Relaxed point defects in Ca2SiO4 (P21/c)

Each is one defect in a periodic cell, named by the atoms that it adds and removes. Nearby atoms may have rearranged, and its site needn't be the most stable one. Unless it was free, the lattice is the bulk crystal's, which may come from another functional.

O in place of one Ca atom (Ca31O65Si16, charge -3, atomic moments summing to 0.8 μB), loosely relaxed in r2SCAN:
112
Lattice="-7.3014 0 -9.7487 8.3341 -9.6364 -0.1622 -8.3341 -9.6364 0.1622" pbc="T T T"
O -8.899 -6.016 -9.676
O -8.854 -15.43 -9.647
O -8.273 -2.908 -9.522
O -8.339 -12.538 -9.37
Ca -4.071 -11.638 -9.309
Si -7.549 -16.298 -9.158
Ca -12.455 -11.634 -9.152
O -8.003 -17.836 -9.146
Ca -0.246 -10.317 -9.05
Ca -8.822 -10.328 -9.017
Si -7.569 -6.707 -9.02
Ca -4.695 -15.183 -8.872
Ca -4.634 -5.478 -8.941
O -7.824 -8.285 -8.683
O -3.448 -7.468 -8.625
O -2.914 -13.498 -8.462
O -4.994 -9.654 -8.498
O -11.888 -7.539 -8.48
O -13.428 -9.733 -8.369
O -11.268 -13.426 -8.229
O -2.424 -9.926 -8.187
O -10.867 -9.995 -8.045
Si -3.661 -8.903 -7.904
O -6.984 -15.574 -7.808
Ca -8.57 -13.938 -7.678
Si -12.144 -8.978 -7.738
O -7.063 -5.86 -7.72
Ca -8.506 -4.06 -7.613
O -0.071 -11.332 -7.086
O -8.122 -10.805 -6.863
Ca -6.55 -9.137 -6.92
Si -3.084 -13.743 -6.837
Si -3.095 -4.106 -6.78
O -4.308 -14.793 -6.579
O -4.313 -5.17 -6.59
O -1.747 -14.512 -6.286
O -3.898 -8.721 -6.284
O -1.758 -4.934 -6.31
O -12.148 -8.773 -6.11
O -3.309 -12.349 -6.048
O -3.203 -2.784 -5.853
O -7.351 -13.182 -5.805
Ca -2.089 -10.384 -5.824
Si 0.723 -11.691 -5.717
Ca -10.464 -10.359 -5.673
Ca -2.725 -16.534 -5.579
Ca -6.34 -15.293 -5.603
Ca -6.275 -5.58 -5.563
O -7.415 -3.682 -5.586
Si -7.561 -11.589 -5.54
O 2.137 -10.965 -5.457
Ca -2.663 -6.894 -5.492
O 1.459 -7.768 -5.288
O -6.835 -7.756 -5.194
O -6.196 -10.843 -5.037
O -1.118 -8.485 -4.777
O -0.483 -11.482 -4.61
O -9.41 -8.395 -4.602
O -8.78 -11.459 -4.459
Ca 3.081 -9.036 -4.409
Si 0.191 -7.634 -4.304
Ca -1.096 -3.98 -4.295
Ca -1 -13.683 -4.237
Ca -4.632 -12.431 -4.215
O -0.16 -6.035 -4.188
Si -8.05 -7.656 -4.091
Ca -4.715 -2.627 -3.992
O 0.06 -15.711 -3.927
Ca -5.231 -8.927 -3.917
O -4.06 -16.587 -3.783
O -4.05 -6.951 -3.695
O -3.491 -10.527 -3.568
O -5.632 -14.458 -3.475
O -5.538 -4.754 -3.509
O -3.28 -0.786 -3.521
O -3.056 -14.124 -3.27
O 2.038 -10.825 -3.19
O -2.977 -4.537 -3.161
Si -4.26 -15.211 -2.96
Si -4.231 -5.539 -2.926
Ca -0.284 -10.233 -2.83
O -7.447 -8.468 -2.8
O 0.668 -8.099 -2.797
Ca -9.039 -10.117 -2.715
Ca 1.022 -5.558 -2.23
Ca 1.24 -14.803 -2.111
Si 4.788 -10.288 -2.059
O -0.29 -3.669 -2.129
O -0.329 -13.083 -2.032
Si -3.517 -10.307 -1.944
O 3.68 -9.165 -1.663
O -4.734 -9.254 -1.592
O 4.442 -11.776 -1.47
O 6.164 -9.708 -1.393
O -2.152 -9.59 -1.401
O -4.317 -15.416 -1.328
O -4.44 -5.735 -1.301
O -3.765 -11.731 -1.202
Ca -2.602 -13.682 -0.98
O -7.731 -10.932 -0.942
Ca -2.591 -4.078 -0.909
Ca 1.64 -8.785 -0.804
Si 0.292 -2.873 -0.819
O 0.538 -10.826 -0.728
Si 0.239 -12.422 -0.633
Ca -6.818 -8.831 -0.577
Ca -3.22 -7.605 -0.558
Ca 5.315 -7.632 -0.625
O 1.029 -16.233 -0.444
O 1.027 -6.661 -0.284
O 1.577 -13.241 -0.177
O 1.619 -3.63 -0.248

O in place of one Ca atom (Ca31O65Si16, charge +1, atomic moments summing to 0.9 μB), loosely relaxed in r2SCAN:
112
Lattice="-7.3014 0 -9.7487 8.3341 -9.6364 -0.1622 -8.3341 -9.6364 0.1622" pbc="T T T"
O -8.878 -15.55 -9.626
O -8.889 -6.055 -9.544
O -8.328 -12.589 -9.4
O -8.29 -2.89 -9.351
Ca -4.061 -11.723 -9.339
Si -7.52 -16.299 -9.113
Ca -12.459 -11.734 -9.077
O -7.888 -17.88 -9.028
Ca -8.824 -10.397 -8.953
Ca -0.302 -10.322 -9.017
Si -7.519 -6.813 -9.05
Ca -4.68 -15.156 -8.879
Ca -4.71 -5.566 -8.838
O -7.752 -8.39 -8.737
O -4.967 -9.747 -8.569
O -3.431 -7.535 -8.564
O -2.873 -13.503 -8.435
O -11.952 -7.55 -8.384
O -2.904 -3.888 -8.393
O -13.456 -9.783 -8.291
O -2.396 -10.011 -8.07
O -10.922 -10.003 -8.026
Si -3.673 -9.001 -7.905
O -6.926 -5.988 -7.759
O -7.001 -15.596 -7.745
Si -12.177 -8.989 -7.654
Ca -8.552 -4.387 -7.728
Ca -8.559 -13.913 -7.63
Ca -6.501 -9.18 -6.897
Si -3.045 -13.762 -6.813
O -8.135 -10.849 -6.798
Si -3.063 -4.133 -6.766
O 1.323 -9.033 -6.733
O -4.294 -14.782 -6.588
O 0.507 -10.219 -6.608
O -4.311 -5.167 -6.548
O -1.718 -14.583 -6.295
O -4.01 -8.828 -6.297
O -1.742 -4.972 -6.252
O -12.18 -8.829 -6.029
O -7.359 -3.328 -6.025
O -3.185 -12.402 -5.947
O -3.178 -2.761 -5.919
O -7.353 -13.223 -5.742
Ca -10.384 -10.376 -5.653
Ca -2.256 -10.337 -5.687
Ca -2.746 -16.541 -5.6
Ca -6.257 -15.276 -5.557
O 1.349 -8.123 -5.557
Ca -2.876 -6.907 -5.64
Ca -6.331 -5.479 -5.553
Si -7.556 -11.622 -5.469
Si 0.93 -11.523 -5.459
O -6.824 -7.734 -5.216
O -6.192 -10.861 -4.985
O -1.265 -8.406 -4.776
O -0.483 -11.463 -4.655
O 2.225 -11.061 -4.664
O -9.419 -8.358 -4.596
O -8.77 -11.519 -4.373
Ca -1.085 -13.664 -4.273
Ca 3.23 -9.019 -4.254
Si 0.135 -7.808 -4.302
Ca -0.933 -4.118 -4.252
Ca -4.595 -12.369 -4.169
O 0.277 -6.206 -4.154
O 0.1 -15.628 -4.052
Si -8.047 -7.604 -4.131
O -4.289 -16.506 -3.917
Ca -5.289 -8.894 -3.876
Ca -4.334 -2.772 -3.941
O -4.07 -6.976 -3.723
O -5.609 -14.294 -3.495
O -3.377 -10.494 -3.477
O -5.502 -4.73 -3.506
O -3.188 -0.77 -3.492
O -3.018 -14.189 -3.239
O -2.917 -4.599 -3.188
O 0.794 -8.59 -3.054
Si -4.305 -15.164 -3.004
Si -4.209 -5.576 -2.939
Ca -0.723 -10.296 -2.768
O -7.483 -8.368 -2.785
Ca -9.043 -10.073 -2.696
Ca 1.234 -14.873 -2.148
O -0.358 -13.145 -2.091
Ca 1.246 -5.317 -2.087
Si 4.815 -10.302 -2.042
O -0.365 -3.682 -2.001
Si -3.598 -10.316 -1.849
O 3.599 -9.244 -1.816
O -4.825 -9.282 -1.569
O 4.47 -11.807 -1.515
O 3.901 -5.811 -1.548
O 6.117 -9.649 -1.307
O -4.386 -5.753 -1.307
O -3.847 -11.777 -1.19
O -2.265 -9.588 -1.238
Ca -2.629 -13.72 -0.945
O 0.488 -10.882 -0.903
Ca -2.557 -4.115 -0.918
O -7.823 -10.913 -0.842
Ca 1.569 -8.885 -0.837
Si 0.221 -12.474 -0.704
Ca 5.169 -7.587 -0.661
Si 0.235 -2.856 -0.712
Ca -6.835 -8.829 -0.567
Ca -3.264 -7.61 -0.452
O 1.032 -16.232 -0.407
O 1 -6.732 -0.402
O 1.577 -13.256 -0.237
O 1.579 -3.65 -0.212

O in place of one Si atom (Ca32O65Si15, charge +2), loosely relaxed in r2SCAN:
112
Lattice="-7.3014 0 -9.7487 8.3341 -9.6364 -0.1622 -8.3341 -9.6364 0.1622" pbc="T T T"
O -8.933 -15.692 -9.546
O -8.909 -5.981 -9.496
O -8.291 -12.594 -9.368
O -8.002 -2.855 -9.379
Si -7.546 -16.424 -9.083
Ca -12.29 -11.67 -9.079
Ca -0.561 -10.305 -9.111
Ca -4.058 -11.715 -9.046
Ca -8.78 -10.388 -9.042
Si -7.553 -6.761 -9.02
Ca -4.725 -15.178 -8.878
O -7.689 -18.032 -8.82
O -7.768 -8.352 -8.774
Ca -4.707 -5.635 -8.766
O -12.019 -7.608 -8.664
O -3.533 -7.54 -8.611
O -3.004 -3.943 -8.455
O -2.743 -13.591 -8.43
O -5.068 -9.726 -8.432
O -13.421 -9.825 -8.343
O -10.845 -9.99 -8.099
O -2.511 -9.979 -8.076
O -6.954 -15.653 -7.76
Si -12.105 -8.983 -7.814
Si -3.753 -8.95 -7.842
Ca -8.514 -13.995 -7.68
O -6.949 -5.993 -7.696
Ca -8.511 -4.354 -7.586
O 0.185 -10.905 -7.025
Ca 1.763 -9.179 -7.042
Ca -6.614 -9.137 -6.872
Si -3.016 -13.811 -6.81
O -8.191 -10.803 -6.808
Si -3.071 -4.156 -6.823
O -4.262 -14.839 -6.589
O -4.31 -5.158 -6.491
O -1.741 -4.976 -6.325
O -1.71 -14.594 -6.202
O -12.227 -8.746 -6.194
O -3.962 -8.736 -6.224
O -3.252 -12.379 -6.093
O -3.132 -2.741 -6.028
O -7.417 -13.196 -5.775
Ca -2.116 -10.372 -5.778
Ca -10.359 -10.338 -5.804
Si 0.757 -11.626 -5.662
O -7.35 -3.584 -5.742
Ca -6.303 -15.211 -5.588
Ca -2.76 -16.55 -5.461
Si -7.583 -11.596 -5.499
Ca -2.719 -6.918 -5.494
Ca -6.295 -5.599 -5.469
O 1.512 -7.764 -5.336
O 2.112 -10.839 -5.179
O -6.826 -7.794 -5.128
O -6.202 -10.868 -5.029
O -1.075 -8.437 -4.753
O -0.47 -11.506 -4.586
O -9.433 -8.396 -4.575
O -8.801 -11.484 -4.396
Ca -1.041 -4.043 -4.373
Si 0.27 -7.648 -4.273
Ca -4.562 -2.699 -4.279
Ca -0.976 -13.709 -4.182
Ca -4.572 -12.38 -4.249
Ca 3.062 -8.925 -3.989
Si -8.049 -7.674 -4.048
O 0.017 -6.05 -4.025
O 0.123 -15.716 -3.925
Ca -5.198 -8.932 -3.933
O -4.084 -16.583 -3.616
O -4.031 -6.906 -3.644
O -5.593 -14.355 -3.547
O -3.353 -10.525 -3.524
O 4.931 -10.541 -3.533
O -5.481 -4.655 -3.515
O -3.016 -14.138 -3.214
O -2.908 -4.468 -3.116
Si -4.282 -15.125 -2.932
Ca -0.67 -10.11 -2.868
O 0.867 -8.366 -2.916
Si -4.191 -5.468 -2.917
Ca -9.252 -10.011 -2.809
O -7.524 -8.519 -2.737
Ca 1.219 -5.428 -2.164
Ca 1.305 -14.853 -2.101
O -0.314 -13.246 -2.013
Si -3.537 -10.33 -1.899
Si 4.754 -10.3 -1.912
O -0.478 -3.673 -1.845
O 3.498 -9.293 -1.672
O -4.807 -9.344 -1.616
O 3.803 -5.638 -1.466
O 6.078 -9.47 -1.39
O -2.234 -9.525 -1.319
O -4.442 -5.669 -1.294
O -3.705 -11.762 -1.155
O 0.449 -1.545 -1.213
O 4.672 -11.678 -1.064
O 0.436 -10.871 -0.95
Ca -2.544 -13.747 -0.933
Ca 5.027 -7.499 -0.759
Ca -2.71 -4.114 -0.764
O 0.231 -2.863 -0.804
Si 0.254 -12.468 -0.684
Ca 1.482 -8.866 -0.701
Ca -6.748 -8.765 -0.583
Ca -3.225 -7.555 -0.617
O 1.492 -3.514 -0.483
O 0.966 -16.268 -0.431
O 0.982 -6.638 -0.348
O 1.626 -13.204 -0.175

O in place of one Si atom (Ca32O65Si15, charge -2), loosely relaxed in r2SCAN:
112
Lattice="-7.3014 0 -9.7487 8.3341 -9.6364 -0.1622 -8.3341 -9.6364 0.1622" pbc="T T T"
O -8.853 -15.771 -9.51
O -8.872 -6.012 -9.546
O -8.269 -12.661 -9.383
Ca -12.353 -11.897 -9.279
O -8.298 -2.975 -9.336
Ca -4.013 -11.689 -9.178
Ca -8.789 -10.451 -9.068
Ca -0.352 -10.369 -9.071
Si -7.446 -16.456 -8.995
Si -7.534 -6.795 -9.05
Ca -4.73 -15.06 -8.766
O -7.785 -8.384 -8.789
Ca -4.785 -5.541 -8.775
O -7.518 -18.059 -8.729
O -3.593 -7.492 -8.617
O -13.166 -9.94 -8.538
O -5.033 -9.736 -8.49
O -2.807 -13.454 -8.419
O -11.787 -9.406 -8.393
O -2.935 -3.989 -8.38
O -2.436 -9.884 -8.19
O -10.884 -10.52 -8.058
O -11.615 -6.901 -8.069
Si -3.731 -8.935 -7.893
O -6.93 -15.603 -7.698
O -6.953 -6.031 -7.716
Ca -8.562 -14.027 -7.647
Ca -8.609 -4.401 -7.637
Ca 2.251 -9.238 -7.006
O -8.133 -10.84 -6.897
O 0.325 -10.763 -6.92
Ca -6.602 -9.166 -6.916
Si -3.043 -13.644 -6.795
Si -3.07 -4.197 -6.751
O -4.456 -14.38 -6.491
O -4.33 -5.202 -6.489
O -3.93 -8.766 -6.274
O -1.819 -14.551 -6.218
O -1.75 -5.035 -6.249
O -3.057 -12.193 -6.068
Ca -2.992 -16.666 -6.002
O 0.881 -13.214 -5.918
Ca -1.946 -10.257 -5.874
O -3.165 -2.838 -5.889
O -4.115 -18.596 -5.823
O -7.47 -13.211 -5.765
Ca -10.669 -10.279 -5.677
Si 0.801 -11.606 -5.599
Ca -6.292 -15.221 -5.454
Si -7.628 -11.602 -5.539
Ca -2.801 -6.914 -5.463
Ca -6.335 -5.575 -5.469
O 1.449 -7.834 -5.385
O -6.885 -7.793 -5.208
O -6.233 -10.873 -5.058
O 2.187 -10.98 -5.028
O -1.144 -8.358 -4.703
O -9.494 -8.356 -4.631
O -8.843 -11.443 -4.457
O -0.443 -11.449 -4.534
Ca -0.997 -13.698 -4.267
Ca -4.508 -12.325 -4.347
Si 0.274 -7.656 -4.279
Ca -1.014 -4.029 -4.267
Ca 3.163 -8.859 -4.052
Si -8.122 -7.648 -4.131
Ca -4.491 -2.714 -4.071
O 0.134 -15.684 -3.982
O 0.119 -6.048 -4.018
O -4.283 -16.348 -3.949
Ca -5.308 -8.952 -3.923
O -4.234 -6.932 -3.744
O -3.325 -10.435 -3.517
O -5.548 -4.663 -3.457
O -5.608 -14.146 -3.431
O -3.25 -0.878 -3.374
O -3.014 -14.028 -3.266
O -2.974 -4.589 -3.19
Si -4.279 -15.031 -3.026
Ca -0.831 -10.019 -2.868
O 0.807 -8.413 -2.921
Si -4.267 -5.543 -2.916
O -7.551 -8.448 -2.803
Ca -9.141 -10.093 -2.74
Ca 1.259 -14.945 -2.083
Ca 1.204 -5.307 -2.109
O -0.337 -13.31 -2.032
O -0.414 -3.657 -2.026
Si -3.583 -10.297 -1.893
Si 4.811 -10.302 -1.937
O -4.952 -9.459 -1.673
O 3.56 -9.285 -1.684
O -4.336 -15.366 -1.407
O 4.582 -11.755 -1.256
O 6.112 -9.513 -1.327
O -4.435 -5.763 -1.299
O -3.62 -11.784 -1.227
O -2.36 -9.443 -1.221
Ca -2.496 -13.802 -0.999
O 0.337 -10.876 -1.005
Ca -2.605 -4.143 -0.869
O -7.92 -10.929 -0.819
Ca 1.495 -8.895 -0.784
Si 0.237 -12.483 -0.736
Si 0.186 -2.881 -0.714
Ca -6.868 -8.898 -0.631
Ca 5.08 -7.549 -0.648
O 1.058 -16.3 -0.354
O 1.006 -6.703 -0.373
O 1.646 -13.145 -0.264
O 1.551 -3.674 -0.26
Ca -3.365 -7.531 -0.113

O in place of one Si atom (Ca32O65Si15, charge -4), loosely relaxed in r2SCAN:
112
Lattice="-7.3014 0 -9.7487 8.3341 -9.6364 -0.1622 -8.3341 -9.6364 0.1622" pbc="T T T"
Ca -10.819 -8.021 -9.612
O -8.988 -15.559 -9.468
O -8.252 -12.598 -9.423
O -8.954 -6.125 -9.419
O -8.2 -3.024 -9.433
Ca -3.952 -11.705 -9.255
Si -7.584 -16.294 -9.04
Ca -12.366 -11.507 -9.039
Ca -8.721 -10.407 -9.035
Ca 0.026 -10.418 -9.047
Si -7.539 -6.797 -8.988
O 0.51 -8.223 -8.933
Ca -4.712 -5.482 -8.936
Ca -4.782 -15.108 -8.826
O -7.657 -8.394 -8.68
O -14.2 -10.399 -8.593
O -3.583 -7.538 -8.628
O -4.994 -9.8 -8.481
O -2.858 -13.483 -8.35
O -12.798 -7.706 -8.419
O -11.205 -13.554 -8.287
O -10.729 -10.058 -8.321
O -2.394 -9.946 -8.206
Si -3.68 -8.992 -7.915
O -11.607 -6.972 -7.847
O -6.985 -15.472 -7.75
O -6.939 -5.94 -7.723
Ca -8.565 -13.857 -7.634
Ca -8.579 -4.318 -7.639
Ca 2.472 -9.057 -7.211
O -8.025 -10.891 -6.884
Ca -6.481 -9.223 -6.861
O 0.224 -10.775 -6.818
Si -3.069 -4.154 -6.834
Si -3.062 -13.735 -6.735
O -4.307 -5.186 -6.596
O -4.444 -14.528 -6.459
O -3.881 -8.807 -6.294
O -1.754 -4.962 -6.265
O -1.801 -14.646 -6.229
Ca -10.575 -10.252 -6.065
O -3.226 -2.758 -6.038
O 0.868 -13.212 -5.883
O -3.053 -12.337 -5.897
Ca -1.936 -10.332 -5.893
O -4.002 -18.612 -5.81
Ca -2.913 -16.708 -5.687
O -7.43 -13.218 -5.693
Ca -6.34 -15.223 -5.512
Si -7.601 -11.611 -5.479
Si 0.786 -11.604 -5.539
Ca -2.768 -6.916 -5.523
Ca -6.29 -5.543 -5.523
O 1.529 -7.853 -5.412
O -6.801 -7.777 -5.219
O 2.165 -11.029 -4.906
O -6.225 -10.894 -4.94
O -1.091 -8.397 -4.745
O -9.41 -8.335 -4.689
O -8.897 -11.458 -4.505
O -0.467 -11.484 -4.465
Si 0.326 -7.685 -4.335
Ca -0.991 -4.054 -4.252
Ca -1.03 -13.701 -4.249
Si -8.048 -7.625 -4.157
Ca -4.501 -12.376 -4.132
Ca 3.189 -8.994 -4.066
O 0.124 -6.079 -4.11
Ca -4.42 -2.72 -4.116
O -8.166 -6.026 -3.868
Ca -5.315 -8.932 -3.814
O -4.193 -6.939 -3.798
O -4.079 -16.562 -3.692
O -5.548 -14.357 -3.465
O -3.42 -10.393 -3.494
O -5.501 -4.669 -3.512
O -3.28 -0.895 -3.342
O -2.944 -4.628 -3.215
O -2.993 -14.132 -3.146
Si -4.231 -15.169 -2.909
Ca -9.219 -10.013 -2.862
Ca -0.771 -10.007 -2.868
O 0.867 -8.381 -2.941
Si -4.247 -5.57 -2.932
O -7.517 -8.418 -2.819
Ca 1.292 -14.909 -2.136
O -0.304 -13.294 -2.059
Ca 1.221 -5.422 -2.145
O -0.404 -3.876 -2.048
Si 4.85 -10.394 -1.89
Si -3.59 -10.303 -1.856
O 3.571 -9.42 -1.591
O -4.877 -9.358 -1.508
O 3.935 -5.789 -1.447
O 4.638 -11.89 -1.298
O -3.788 -11.802 -1.286
O -7.989 -11.031 -1.253
O 6.151 -9.605 -1.298
O -2.276 -9.532 -1.269
O -4.465 -5.792 -1.325
O 0.434 -10.869 -1.046
Ca -2.632 -13.721 -0.857
Ca -2.524 -4.28 -0.895
Si 0.258 -2.919 -0.865
Si 0.261 -12.47 -0.769
Ca 1.542 -8.879 -0.74
O 0.857 -16.205 -0.45
Ca -6.932 -8.932 -0.534
Ca 5.211 -7.637 -0.55
O 0.962 -6.702 -0.36
O 1.655 -3.658 -0.429
O 1.657 -13.156 -0.265

O in place of one Si atom (Ca32O65Si15, charge -6), loosely relaxed in r2SCAN:
112
Lattice="-7.3014 0 -9.7487 8.3341 -9.6364 -0.1622 -8.3341 -9.6364 0.1622" pbc="T T T"
O -8.858 -15.426 -9.55
O -8.261 -12.581 -9.606
Ca -10.725 -7.88 -9.53
O -8.983 -6.047 -9.459
O -8.263 -2.986 -9.441
Ca -4.006 -11.649 -9.225
Ca -0.057 -10.381 -9.082
Si -7.569 -16.275 -9.01
O 0.242 -8.154 -8.989
Si -7.62 -6.8 -8.996
Ca -12.367 -11.462 -8.854
Ca -8.928 -10.562 -8.823
Ca -4.826 -5.506 -8.819
Ca -4.791 -15.039 -8.713
O -7.837 -8.38 -8.673
O -3.206 -4.065 -8.742
O -14.244 -10.264 -8.603
O -4.999 -9.652 -8.555
O -3.438 -7.46 -8.462
O -2.849 -13.356 -8.273
O -10.88 -9.779 -8.316
O -2.432 -9.952 -8.172
O -11.832 -6.944 -7.99
Si -3.681 -8.953 -7.888
O -6.964 -15.533 -7.686
O -7.023 -5.971 -7.708
Ca -8.681 -4.317 -7.652
Ca -8.354 -13.65 -7.592
O -10.028 -12.266 -7.355
Si -2.912 -3.844 -7.096
Ca 2.3 -9.331 -6.976
O -7.613 -10.922 -6.918
Ca -6.489 -9.059 -6.931
O 0.152 -10.737 -6.837
Si -3.097 -13.644 -6.666
O -4.232 -5.107 -6.648
O -4.49 -14.423 -6.454
O -1.747 -4.839 -6.354
O -3.97 -8.832 -6.274
O -3.795 -2.645 -6.314
O -1.85 -14.579 -6.173
Ca -10.697 -10.4 -6.119
Ca -2.981 -16.762 -6.003
O 0.826 -13.171 -5.914
O -4.096 -18.681 -5.797
O -3.125 -12.269 -5.802
Ca -2.026 -10.278 -5.828
Ca -2.851 -6.742 -5.827
Ca -6.211 -5.466 -5.58
O -7.298 -13.186 -5.549
Si 0.686 -11.58 -5.549
Ca -6.276 -15.239 -5.432
Si -7.477 -11.567 -5.428
O 1.481 -7.843 -5.389
O -6.777 -7.707 -5.219
O 2.045 -10.911 -4.962
O -1.151 -8.341 -4.775
O -6.195 -10.846 -4.706
O -9.403 -8.28 -4.745
O -8.885 -11.385 -4.609
O -0.551 -11.468 -4.475
Si 0.258 -7.65 -4.338
Ca -0.968 -4.022 -4.344
Ca -4.541 -2.658 -4.266
Ca -1.03 -13.726 -4.193
Si -8.049 -7.581 -4.186
O 0.12 -6.04 -4.097
O 0.183 -15.636 -4.006
Ca -4.509 -12.315 -3.959
Ca 3.197 -8.891 -4.037
O -4.133 -16.429 -3.929
Ca -5.226 -8.838 -3.869
O -4.153 -6.808 -3.939
O -5.541 -4.596 -3.558
O -5.553 -14.308 -3.369
O -3.368 -10.323 -3.424
O -3.311 -0.916 -3.355
O -2.973 -4.455 -3.3
O -2.997 -14.08 -3.055
Si -4.233 -5.458 -3.05
Si -4.215 -15.167 -2.933
Ca -9.256 -9.976 -2.944
O 0.786 -8.344 -2.937
Ca -0.818 -10.001 -2.836
O -7.541 -8.387 -2.84
O -0.056 -13.294 -2.183
Ca 1.372 -15.004 -2.102
Ca 1.186 -5.387 -2.111
O -0.474 -3.84 -2.085
Si 4.819 -10.355 -1.908
Si -3.61 -10.217 -1.786
O 3.544 -9.37 -1.648
O -4.844 -9.175 -1.531
O 3.983 -5.959 -1.515
O 6.125 -9.549 -1.35
O -4.441 -5.71 -1.447
O -8.062 -11.009 -1.267
O 4.622 -11.813 -1.23
O -3.944 -11.706 -1.243
O -2.251 -9.579 -1.164
O 0.549 -10.872 -1.145
Ca -2.576 -4.211 -0.961
Si 0.184 -2.902 -0.888
Si 0.321 -12.459 -0.848
Ca 1.502 -8.879 -0.811
Ca -2.842 -13.691 -0.685
Ca -6.958 -8.989 -0.635
Ca 5.351 -7.583 -0.41
O 1.548 -3.665 -0.443
O 0.991 -16.318 -0.319
O 0.9 -6.733 -0.346
O 1.661 -13.139 -0.182

O in place of one Si atom (Ca32O65Si15, charge +1, atomic moments summing to 0.8 μB), loosely relaxed in r2SCAN:
112
Lattice="-7.3014 0 -9.7487 8.3341 -9.6364 -0.1622 -8.3341 -9.6364 0.1622" pbc="T T T"
O -8.925 -15.698 -9.575
O -8.879 -6.026 -9.542
O -8.278 -12.582 -9.367
Ca -3.998 -11.724 -9.282
Si -7.532 -16.406 -9.097
Ca -12.279 -11.644 -9.074
Ca -0.455 -10.326 -9.074
Si -7.498 -6.77 -9.072
Ca -8.766 -10.377 -9.006
O -9.201 -2.873 -9.005
O -7.659 -18.009 -8.838
Ca -4.755 -15.164 -8.834
O -7.676 -8.364 -8.803
Ca -4.641 -5.623 -8.846
O -3.548 -7.593 -8.712
O -11.964 -7.561 -8.572
O -5.035 -9.8 -8.495
O -2.951 -13.609 -8.408
O -2.952 -3.9 -8.41
O -13.383 -9.785 -8.315
O -2.47 -10.002 -8.139
O -10.813 -9.968 -8.018
Si -3.729 -9 -7.918
O -6.966 -15.637 -7.761
Si -12.073 -8.957 -7.761
O -6.894 -5.995 -7.755
Ca -8.542 -13.986 -7.686
Ca -8.553 -4.44 -7.592
Ca 1.8 -9.092 -7.047
O 0.276 -10.747 -6.938
Ca -6.535 -9.153 -6.89
Si -3.063 -13.809 -6.769
O -8.162 -10.773 -6.783
Si -3.058 -4.173 -6.787
O -4.32 -14.81 -6.501
O -4.29 -5.207 -6.539
O -3.943 -8.766 -6.302
O -1.728 -5.015 -6.313
O -1.752 -14.638 -6.228
O -12.25 -8.726 -6.142
O -3.16 -12.401 -5.982
O -3.121 -2.803 -5.921
O -7.444 -13.19 -5.786
Ca -2.048 -10.373 -5.835
O -7.377 -3.554 -5.782
Ca -10.405 -10.349 -5.68
Ca -6.343 -15.182 -5.556
Si 0.808 -11.591 -5.637
Si -7.577 -11.59 -5.486
Ca -2.75 -6.942 -5.521
Ca -6.292 -5.581 -5.525
Ca -2.747 -16.552 -5.417
O 1.498 -7.732 -5.325
O -6.828 -7.792 -5.154
O 2.181 -10.881 -5.097
O -6.183 -10.893 -4.998
O -1.088 -8.401 -4.75
O -0.434 -11.485 -4.568
O -9.425 -8.413 -4.548
O -8.781 -11.49 -4.371
Ca -1.047 -4.044 -4.373
Ca -0.99 -13.679 -4.226
Ca -4.527 -12.378 -4.197
Si 0.263 -7.631 -4.25
Ca 3.07 -8.899 -4.053
Si -8.045 -7.675 -4.062
Ca -4.501 -2.704 -4.087
O 0.098 -15.715 -3.952
O 0.037 -6.031 -3.982
Ca -5.239 -8.955 -3.896
O -4.069 -6.978 -3.693
O -4.043 -16.588 -3.563
O -5.571 -14.361 -3.529
O -3.349 -10.495 -3.49
O -5.5 -4.71 -3.547
O -3.305 -0.761 -3.529
O -3.003 -14.13 -3.202
O -2.919 -4.572 -3.203
Si -4.216 -5.543 -2.968
Si -4.263 -15.124 -2.906
Ca -0.696 -10.099 -2.863
O 0.852 -8.402 -2.927
Ca -9.149 -10.085 -2.723
O -7.492 -8.5 -2.745
Ca 1.296 -14.867 -2.114
Si 4.732 -10.336 -2.067
Ca 1.205 -5.265 -2.139
O -0.331 -13.252 -2.025
Si -3.527 -10.314 -1.865
O 3.517 -9.291 -1.77
O -0.403 -3.49 -1.775
O 4.376 -11.837 -1.572
O -4.814 -9.353 -1.571
O 6.043 -9.645 -1.369
O 3.858 -5.624 -1.436
O -2.232 -9.501 -1.28
O -4.44 -5.72 -1.343
O -3.669 -11.752 -1.133
O 0.451 -10.875 -0.975
Ca -2.527 -13.74 -0.931
Ca -2.695 -4.14 -0.898
O 0.369 -1.426 -0.914
Ca 5.053 -7.569 -0.82
Si 0.25 -12.467 -0.704
Ca 1.52 -8.857 -0.74
O 0.314 -2.83 -0.672
Ca -6.765 -8.8 -0.562
Ca -3.241 -7.556 -0.568
O 1.67 -3.388 -0.628
O 0.988 -16.267 -0.434
O 1.017 -6.618 -0.416
O 1.615 -13.222 -0.212
